Relaxed structures: Ir(001) on La-ended La2SiO5(010) (X1 oxyorthosilicate structure)

The metal film is strained to fit the substrate, and the learned potential PET-MAD placed it. DFT then relaxed the substrate's upper half and the film's two nearest planes, with the rest of the film rigid.

The substrate's slab alone (32 La, 80 O and 16 Si atoms), relaxed in r2SCAN+rVV10:
128
Lattice="-4.0787 8.806 0 -9.9839 -8.806 0 0 0 33.5479" pbc="T T F"
O -11.446 0.568 5.5
O -4.415 0.568 5.5
O -13.325 -1.573 5.8
O -6.294 -1.573 5.8
O -9.038 -1.347 6.141
O -2.007 -1.347 6.141
Si -12.601 -0.184 6.276
Si -5.57 -0.184 6.276
O -7.882 -3.72 6.354
O -4.929 5.086 6.354
La -10.292 -4.322 6.644
Si -7.695 -2.1 6.583
La -7.34 4.484 6.644
Si -4.742 6.706 6.583
O -9.726 -8.003 6.786
O -6.774 0.803 6.786
La -9.475 0.858 6.802
La -2.443 0.858 6.802
O -9.085 3.192 6.811
O -2.054 3.192 6.811
O -11.696 -0.582 7.728
O -4.664 -0.582 7.728
O -7.412 -1.964 8.183
O -4.46 6.842 8.183
La -6.79 -4.425 8.369
O -11.627 -3.222 8.367
O -4.596 -3.222 8.367
La -3.837 4.381 8.369
O -9.228 -5.228 8.479
O -6.275 3.578 8.479
Si -11.583 -1.703 8.93
Si -4.551 -1.703 8.93
O -10.855 1.915 8.947
O -3.824 1.915 8.947
La -9.043 -7.524 8.968
La -6.09 1.282 8.968
O -8.483 0.983 9.232
O -1.452 0.983 9.232
O -10.235 -1.723 9.864
O -3.204 -1.723 9.864
O -12.676 -1.216 10.015
O -5.644 -1.216 10.015
Si -9.661 1.766 10.079
Si -2.63 1.766 10.079
O -9.311 3.325 10.448
O -2.279 3.325 10.448
La -10.127 -4.197 10.467
O -7.836 -3.524 10.501
La -7.174 4.609 10.467
O -4.884 5.282 10.501
La -8.013 -1.155 10.564
La -5.06 7.651 10.564
O -9.37 -7.949 11.379
O -10.022 0.889 11.376
O -6.418 0.857 11.379
O -2.99 0.889 11.376
La -11.533 -0.974 12.122
La -4.502 -0.974 12.122
O -8.905 -5.452 12.268
La -6.604 -4.287 12.341
O -11.37 -3.4 12.32
O -4.338 -3.4 12.32
O -5.953 3.354 12.268
La -3.652 4.519 12.341
Si -9.089 -7.032 12.667
Si -6.136 1.774 12.667
O -6.701 -1.822 12.775
O -3.748 6.984 12.775
O -9.184 -1.235 12.915
O -2.152 -1.235 12.915
O -11.915 1.179 13.518
O -4.884 1.179 13.518
O -10.309 -7.014 13.766
Si -7.954 -1.801 13.836
O -7.357 1.792 13.766
Si -5.001 7.005 13.836
O -9.725 3.321 14.171
O -2.694 3.321 14.171
La -10.446 -4.507 14.269
O -8.139 -3.371 14.259
La -9.559 0.957 14.342
La -2.528 0.957 14.342
La -7.493 4.299 14.269
O -5.186 5.434 14.259
O -11.181 -0.894 15.052
O -4.149 -0.894 15.052
O -7.792 -0.828 15.122
O -4.84 7.978 15.122
La -8.987 -7.831 15.729
La -6.035 0.975 15.729
O -11.89 -3.336 15.907
O -4.859 -3.336 15.907
O -9.192 -5.487 16.047
O -6.239 3.319 16.047
La -6.935 -4.662 16.075
La -3.983 4.144 16.075
Si -11.5 -1.816 16.335
Si -4.468 -1.816 16.335
O -10.793 1.676 16.451
O -3.762 1.676 16.451
O -8.249 1.265 16.901
O -1.218 1.266 16.901
O -12.685 -1.014 17.196
O -5.654 -1.014 17.196
O -10.321 -2.007 17.457
O -3.29 -2.007 17.457
Si -9.66 1.666 17.665
Si -2.629 1.666 17.665
O -7.856 -3.444 17.801
La -8.113 -1.144 17.831
O -4.903 5.362 17.801
La -5.161 7.662 17.831
O -9.619 3.22 18.178
O -2.588 3.22 18.178
La -10.138 -4.536 18.257
La -7.186 4.27 18.257
O -9.922 0.523 18.777
O -2.891 0.523 18.777
La -11.718 -1.117 19.445
La -4.686 -1.117 19.445
O -11.522 -3.249 19.737
O -4.491 -3.249 19.737
O -6.896 -1.625 19.732
O -3.943 7.181 19.732
O -8.719 -5.205 19.755
La -6.812 -4.07 19.773
O -5.766 3.601 19.755
La -3.859 4.736 19.773

The strained film alone (68 Ir atoms), relaxed in r2SCAN+rVV10:
68
Lattice="-4.0787 8.806 0 -9.9839 -8.806 0 0 0 33.5479" pbc="T T F"
Ir -8.138 -6.518 22.066
Ir -10.86 -6 22.066
Ir -7.683 -3.928 22.066
Ir -10.405 -3.41 22.066
Ir -4.507 -1.856 22.066
Ir -7.228 -1.338 22.066
Ir -9.95 -0.82 22.066
Ir -12.672 -0.302 22.066
Ir -1.33 0.216 22.066
Ir -4.052 0.734 22.066
Ir -6.774 1.252 22.066
Ir -9.495 1.77 22.066
Ir -3.597 3.324 22.066
Ir -6.319 3.842 22.066
Ir -9.04 4.36 22.066
Ir -3.142 5.914 22.066
Ir -5.864 6.432 22.066
Ir -9.726 -7.554 23.899
Ir -6.549 -5.482 23.899
Ir -9.271 -4.964 23.899
Ir -11.992 -4.446 23.899
Ir -6.095 -2.892 23.899
Ir -8.816 -2.374 23.899
Ir -11.538 -1.856 23.899
Ir -2.918 -0.82 23.899
Ir -5.64 -0.302 23.899
Ir -8.361 0.216 23.899
Ir -11.083 0.734 23.899
Ir -2.463 1.77 23.899
Ir -5.185 2.288 23.899
Ir -7.906 2.806 23.899
Ir -4.73 4.878 23.899
Ir -7.452 5.396 23.899
Ir -4.275 7.468 23.899
Ir -8.137 -6.517 25.84
Ir -10.859 -5.999 25.84
Ir -7.682 -3.927 25.84
Ir -10.404 -3.409 25.84
Ir -4.506 -1.855 25.84
Ir -7.228 -1.337 25.84
Ir -9.949 -0.819 25.84
Ir -12.671 -0.301 25.84
Ir -1.33 0.216 25.84
Ir -4.051 0.735 25.84
Ir -6.773 1.253 25.84
Ir -9.494 1.771 25.84
Ir -3.596 3.325 25.84
Ir -6.318 3.843 25.84
Ir -9.04 4.361 25.84
Ir -3.142 5.915 25.84
Ir -5.863 6.433 25.84
Ir -9.725 -7.554 27.757
Ir -6.549 -5.482 27.757
Ir -9.271 -4.964 27.757
Ir -11.992 -4.446 27.757
Ir -6.094 -2.892 27.757
Ir -8.816 -2.374 27.757
Ir -11.537 -1.856 27.757
Ir -2.918 -0.82 27.757
Ir -5.639 -0.302 27.757
Ir -8.361 0.216 27.757
Ir -11.083 0.735 27.757
Ir -2.463 1.771 27.757
Ir -5.185 2.288 27.757
Ir -7.906 2.807 27.757
Ir -4.73 4.878 27.757
Ir -7.451 5.396 27.757
Ir -4.275 7.469 27.757
